Relaxed structures from a DFT study of interstitial O at the Σ7 (321)[-111] symmetric tilt grain boundary in CsCl-type NiAl

They can include metastable forms and reference structures, such as a clean host or a free molecule. Learned potentials proposed many of the starting structures, and made any amorphous part.

A slab (Al102Ni102O), relaxed in r2SCAN with the first 30 atoms held:
205
Lattice="8.267 -6.1864 0 6.6136 6.1864 0 0 0 38.38" pbc="T T F"
Al 2.469 1.008 17.353
Al 7.429 1.008 17.353
Al 12.389 1.008 17.353
Ni 3.372 -1.266 17.664
Ni 8.333 -1.266 17.664
Ni 13.293 -1.266 17.664
Al 5.861 -1.213 17.665
Al 10.822 -1.213 17.665
Al 7.515 4.973 17.665
Ni 8.164 -5.253 17.869
Ni 4.858 0.933 17.869
Ni 9.818 0.933 17.869
Al 9.157 -3.253 18.703
Ni 6.627 -3.219 18.742
Al 5.85 2.933 18.703
Al 10.81 2.933 18.703
Ni 3.32 2.967 18.742
Ni 8.281 2.967 18.742
Ni 4.914 -1.077 19.807
Ni 9.875 -1.077 19.807
Al 2.439 -1.022 19.806
Al 7.399 -1.022 19.806
Al 12.36 -1.022 19.806
Ni 6.568 5.109 19.807
Al 7.417 -4.951 20.29
Al 4.11 1.235 20.29
Al 9.071 1.235 20.29
Ni 1.628 1.28 20.394
Ni 6.588 1.28 20.394
Ni 11.548 1.28 20.394
Al 2.54 0.946 6.488
Al 7.501 0.946 6.488
Al 12.461 0.946 6.488
Ni 8.282 -5.3 6.647
Ni 4.975 0.886 6.647
Ni 9.935 0.886 6.647
Al 5.883 -1.254 7.114
Al 10.843 -1.254 7.114
Al 7.536 4.932 7.114
Ni 3.397 -1.176 7.312
Ni 8.357 -1.176 7.312
Ni 13.318 -1.176 7.312
Al 9.183 -3.419 7.82
Al 5.877 2.768 7.82
Al 10.837 2.768 7.82
Ni 6.734 -3.41 7.937
Ni 3.427 2.776 7.937
Ni 8.387 2.777 7.937
Al 4.203 0.543 8.791
Al 9.163 0.543 8.791
Al 14.123 0.543 8.791
Ni 1.714 0.556 8.775
Ni 6.675 0.556 8.776
Ni 11.635 0.556 8.775
Al 2.566 -1.674 9.488
Ni 5.054 -1.705 9.463
Al 7.526 -1.674 9.488
Ni 10.014 -1.705 9.463
Al 12.486 -1.674 9.488
Ni 6.707 4.481 9.463
Al 5.891 -3.877 10.235
Al 2.584 2.309 10.235
Al 7.544 2.309 10.235
Ni 8.385 -3.876 10.258
Ni 5.079 2.31 10.258
Ni 10.039 2.31 10.258
Al 0.903 0.082 11.031
Ni 3.38 0.083 11.031
Al 5.863 0.082 11.031
Ni 8.34 0.083 11.031
Al 10.823 0.082 11.031
Ni 13.301 0.083 11.031
Al 4.224 -2.112 11.799
Ni 6.701 -2.127 11.773
Al 9.184 -2.112 11.799
Ni 11.661 -2.127 11.772
Al 5.878 4.074 11.799
Ni 8.354 4.06 11.773
Ni 9.995 -4.314 12.544
Ni 6.689 1.872 12.544
Ni 11.649 1.873 12.544
Al 7.523 -4.328 12.553
Al 4.216 1.858 12.554
Al 9.177 1.858 12.554
Al 2.588 -0.358 13.29
Al 7.549 -0.358 13.29
Al 12.509 -0.358 13.29
Ni 5.076 -0.334 13.336
Ni 10.036 -0.335 13.335
Ni 6.73 5.852 13.335
Al 5.882 -2.556 14.078
Ni 8.362 -2.6 14.127
Al 10.842 -2.556 14.078
Ni 5.055 3.586 14.127
Al 7.535 3.631 14.078
Ni 10.015 3.586 14.127
Ni 6.632 -4.759 14.834
Ni 3.325 1.428 14.835
Ni 8.285 1.428 14.834
Al 9.154 -4.795 14.897
Al 5.847 1.392 14.897
Al 10.808 1.392 14.897
Ni 1.853 -0.789 15.54
Ni 6.813 -0.789 15.54
Ni 11.773 -0.79 15.54
Al 4.275 -0.728 15.575
Al 9.236 -0.728 15.575
Al 5.929 5.458 15.575
Ni 5.025 -3.038 16.346
Ni 9.985 -3.038 16.346
Ni 6.679 3.149 16.346
Al 7.507 -3.149 16.428
Al 4.2 3.038 16.428
Al 9.16 3.038 16.428
Al 4.01 -2.752 21.324
Ni 6.447 -2.781 21.26
Al 8.97 -2.753 21.328
Ni 11.408 -2.781 21.263
Al 5.662 3.436 21.326
Ni 8.099 3.407 21.258
Al 0.787 -0.502 21.993
Ni 3.284 -0.479 21.966
Al 5.748 -0.503 21.989
Ni 8.242 -0.481 21.967
Al 10.708 -0.505 21.993
Ni 13.203 -0.48 21.97
Ni 8.157 -4.519 22.732
Ni 4.85 1.669 22.723
Al 7.344 1.668 22.747
Ni 9.809 1.67 22.723
Al 2.384 1.666 22.753
Al 12.306 1.666 22.752
Ni 4.894 -2.286 23.536
Al 7.358 -2.293 23.515
Ni 9.855 -2.293 23.548
Al 12.319 -2.292 23.519
Ni 6.548 3.899 23.541
Al 9.01 3.899 23.51
Ni 1.596 -0.089 24.29
Al 4.067 -0.079 24.29
Ni 6.559 -0.091 24.277
Al 9.027 -0.086 24.289
Ni 11.516 -0.092 24.288
Al 13.988 -0.083 24.302
Al 9.005 -4.074 25.043
Al 5.7 2.116 25.033
Ni 8.184 2.119 25.037
Al 10.658 2.116 25.025
Ni 6.528 -4.066 25.052
Ni 3.223 2.119 25.056
Ni 8.195 -1.856 25.815
Al 10.676 -1.854 25.835
Ni 3.238 -1.848 25.799
Al 5.718 -1.847 25.824
Ni 4.89 4.329 25.82
Al 7.369 4.337 25.832
Ni 8.188 -5.828 26.626
Al 2.401 0.357 26.595
Ni 4.875 0.363 26.597
Al 7.36 0.359 26.576
Ni 9.835 0.362 26.592
Al 12.326 0.355 26.587
Ni 4.849 -3.623 27.3
Al 7.347 -3.628 27.349
Ni 9.809 -3.628 27.337
Al 4.036 2.562 27.349
Ni 6.501 2.56 27.327
Al 8.994 2.57 27.324
Al 4.059 -1.405 28.119
Ni 6.557 -1.403 28.127
Al 9.019 -1.401 28.121
Ni 11.512 -1.398 28.133
Al 5.716 4.777 28.147
Ni 8.205 4.791 28.133
Al 9.021 -5.38 28.934
Ni 3.229 0.771 28.922
Al 5.708 0.799 28.871
Ni 8.191 0.795 28.883
Al 10.665 0.804 28.87
Ni 13.162 0.758 28.901
Al 5.681 -3.197 29.544
Al 10.645 -3.163 29.58
Ni 8.177 -3.137 29.636
Ni 4.833 3.022 29.635
Al 7.336 3.027 29.567
Ni 9.805 3.027 29.584
Ni 4.917 -0.995 30.409
Ni 9.848 -0.948 30.397
Al 2.396 -0.942 30.549
Al 7.342 -0.919 30.52
Ni 6.559 5.241 30.456
Al 12.305 -0.969 30.567
Ni 6.587 1.311 31.047
Ni 11.489 1.28 31.044
Al 7.34 -4.982 31.235
Al 4.182 1.138 31.191
Ni 1.656 1.312 31.155
Al 9.041 1.195 31.262
Ni 6.43 -2.83 31.689
Ni 8.131 3.349 31.713
Ni 11.525 -2.97 31.761
Al 4.01 -2.786 31.879
Al 8.841 -2.644 31.936
Al 5.716 3.414 31.897
O 10.057 -3.592 32.739

A slab (Al102Ni102O), relaxed in r2SCAN with the first 30 atoms held:
205
Lattice="8.267 -6.1864 0 6.6136 6.1864 0 0 0 38.38" pbc="T T F"
Al 2.469 1.008 17.353
Al 7.429 1.008 17.353
Al 12.389 1.008 17.353
Ni 3.372 -1.266 17.664
Ni 8.333 -1.266 17.664
Ni 13.293 -1.266 17.664
Al 5.861 -1.213 17.665
Al 10.822 -1.213 17.665
Al 7.515 4.973 17.665
Ni 8.164 -5.253 17.869
Ni 4.858 0.933 17.869
Ni 9.818 0.933 17.869
Al 9.157 -3.253 18.703
Ni 6.627 -3.219 18.742
Al 5.85 2.933 18.703
Al 10.81 2.933 18.703
Ni 3.32 2.967 18.742
Ni 8.281 2.967 18.742
Ni 4.914 -1.077 19.807
Ni 9.875 -1.077 19.807
Al 2.439 -1.022 19.806
Al 7.399 -1.022 19.806
Al 12.36 -1.022 19.806
Ni 6.568 5.109 19.807
Al 7.417 -4.951 20.29
Al 4.11 1.235 20.29
Al 9.071 1.235 20.29
Ni 1.628 1.28 20.394
Ni 6.588 1.28 20.394
Ni 11.548 1.28 20.394
O 9.536 -2.13 6.339
Al 2.552 0.888 6.474
Al 12.473 0.96 6.477
Al 7.454 1.08 6.473
Ni 8.279 -5.372 6.65
Ni 4.964 0.903 6.655
Ni 9.939 0.975 6.661
Al 5.843 -1.256 7.116
Al 10.917 -1.264 7.051
Al 7.545 4.893 7.115
Ni 8.247 -1.028 7.236
Ni 3.397 -1.198 7.325
Ni 13.323 -1.195 7.317
Al 9.171 -3.38 7.614
Al 5.874 2.77 7.86
Al 10.859 2.772 7.859
Ni 6.718 -3.439 7.96
Ni 3.457 2.711 8.012
Ni 8.409 2.793 7.955
Ni 6.704 0.523 8.743
Ni 1.718 0.59 8.748
Al 4.218 0.514 8.806
Al 9.168 0.545 8.796
Ni 11.608 0.503 8.757
Al 14.115 0.536 8.79
Al 2.572 -1.662 9.503
Ni 5.064 -1.72 9.491
Al 7.54 -1.682 9.46
Ni 10.037 -1.714 9.474
Al 12.495 -1.701 9.504
Ni 6.718 4.495 9.479
Al 5.899 -3.9 10.236
Ni 8.41 -3.854 10.189
Al 7.553 2.301 10.235
Al 2.599 2.305 10.251
Ni 5.104 2.278 10.273
Ni 10.044 2.302 10.262
Al 0.914 0.096 11.022
Ni 3.393 0.078 11.046
Al 5.882 0.068 11.03
Ni 8.359 0.069 11.031
Al 10.835 0.07 11.033
Ni 13.312 0.068 11.036
Al 4.234 -2.119 11.806
Ni 6.714 -2.133 11.763
Al 9.193 -2.122 11.793
Ni 11.67 -2.134 11.808
Al 5.888 4.068 11.802
Ni 8.36 4.063 11.771
Al 7.537 -4.329 12.533
Ni 10.005 -4.317 12.544
Ni 6.695 1.865 12.538
Ni 11.661 1.861 12.533
Al 4.226 1.849 12.563
Al 9.184 1.854 12.552
Al 2.594 -0.362 13.294
Al 7.555 -0.365 13.288
Al 12.519 -0.358 13.295
Ni 5.084 -0.34 13.345
Ni 10.044 -0.339 13.337
Ni 6.74 5.855 13.332
Al 5.887 -2.563 14.072
Ni 8.364 -2.606 14.122
Al 10.842 -2.562 14.089
Ni 5.051 3.585 14.124
Al 7.537 3.628 14.077
Ni 10.019 3.582 14.126
Ni 6.637 -4.76 14.829
Ni 3.33 1.422 14.843
Ni 8.289 1.424 14.827
Al 9.157 -4.796 14.896
Al 5.852 1.39 14.899
Al 10.813 1.39 14.896
Ni 1.854 -0.791 15.541
Ni 6.815 -0.796 15.537
Ni 11.775 -0.789 15.542
Al 4.278 -0.733 15.576
Al 9.237 -0.73 15.574
Al 5.931 5.457 15.573
Ni 5.027 -3.039 16.346
Ni 6.679 3.149 16.344
Al 7.508 -3.15 16.426
Ni 9.986 -3.041 16.35
Al 4.202 3.038 16.429
Al 9.161 3.036 16.426
Al 4.008 -2.751 21.327
Ni 6.446 -2.78 21.26
Al 8.969 -2.751 21.327
Ni 11.406 -2.78 21.26
Al 5.662 3.436 21.327
Ni 8.1 3.406 21.26
Al 0.785 -0.502 21.992
Ni 3.281 -0.479 21.967
Al 5.745 -0.503 21.992
Ni 8.242 -0.479 21.967
Al 10.706 -0.503 21.992
Ni 13.202 -0.479 21.967
Ni 8.153 -4.516 22.727
Ni 4.847 1.671 22.727
Ni 9.807 1.671 22.727
Al 2.382 1.668 22.752
Al 7.342 1.668 22.752
Al 12.302 1.668 22.752
Ni 4.891 -2.287 23.544
Al 7.354 -2.288 23.516
Ni 9.851 -2.286 23.544
Al 12.314 -2.288 23.516
Ni 6.545 3.9 23.544
Al 9.007 3.898 23.516
Ni 1.59 -0.088 24.286
Al 4.061 -0.08 24.293
Ni 6.55 -0.088 24.286
Al 9.021 -0.08 24.293
Ni 11.51 -0.088 24.286
Al 13.981 -0.08 24.293
Al 9 -4.068 25.035
Al 5.694 2.118 25.035
Al 10.654 2.118 25.035
Ni 6.523 -4.063 25.052
Ni 3.216 2.123 25.052
Ni 8.177 2.123 25.052
Ni 3.232 -1.85 25.815
Al 5.712 -1.847 25.832
Ni 8.192 -1.849 25.815
Al 10.672 -1.847 25.832
Ni 4.885 4.337 25.814
Al 7.365 4.34 25.832
Ni 8.176 -5.825 26.602
Al 2.396 0.36 26.588
Ni 4.87 0.362 26.602
Al 7.356 0.36 26.588
Ni 9.83 0.362 26.602
Al 12.317 0.36 26.588
Ni 4.846 -3.622 27.324
Al 7.337 -3.621 27.34
Ni 9.806 -3.622 27.324
Al 4.03 2.565 27.34
Ni 6.499 2.565 27.324
Al 8.99 2.565 27.34
Al 4.062 -1.402 28.136
Ni 6.554 -1.397 28.135
Al 9.022 -1.402 28.136
Ni 11.514 -1.397 28.135
Al 5.715 4.785 28.136
Ni 8.208 4.789 28.135
Al 9.005 -5.382 28.885
Ni 3.229 0.772 28.906
Al 5.698 0.804 28.885
Ni 8.189 0.773 28.906
Al 10.658 0.804 28.885
Ni 13.149 0.773 28.906
Al 5.678 -3.171 29.576
Ni 8.151 -3.157 29.598
Al 10.638 -3.171 29.576
Ni 4.844 3.03 29.598
Al 7.331 3.016 29.576
Ni 9.804 3.03 29.598
Ni 4.91 -0.94 30.438
Ni 9.87 -0.94 30.438
Ni 6.563 5.247 30.439
Al 2.399 -0.943 30.557
Al 7.36 -0.943 30.557
Al 12.32 -0.943 30.557
Ni 1.573 1.298 31.058
Ni 6.533 1.298 31.058
Ni 11.493 1.298 31.058
Al 7.365 -4.97 31.259
Al 4.059 1.216 31.259
Al 9.019 1.216 31.259
Ni 6.456 -2.831 31.722
Ni 11.416 -2.831 31.722
Ni 8.109 3.356 31.722
Al 4.022 -2.768 31.887
Al 8.982 -2.768 31.887
Al 5.675 3.419 31.887
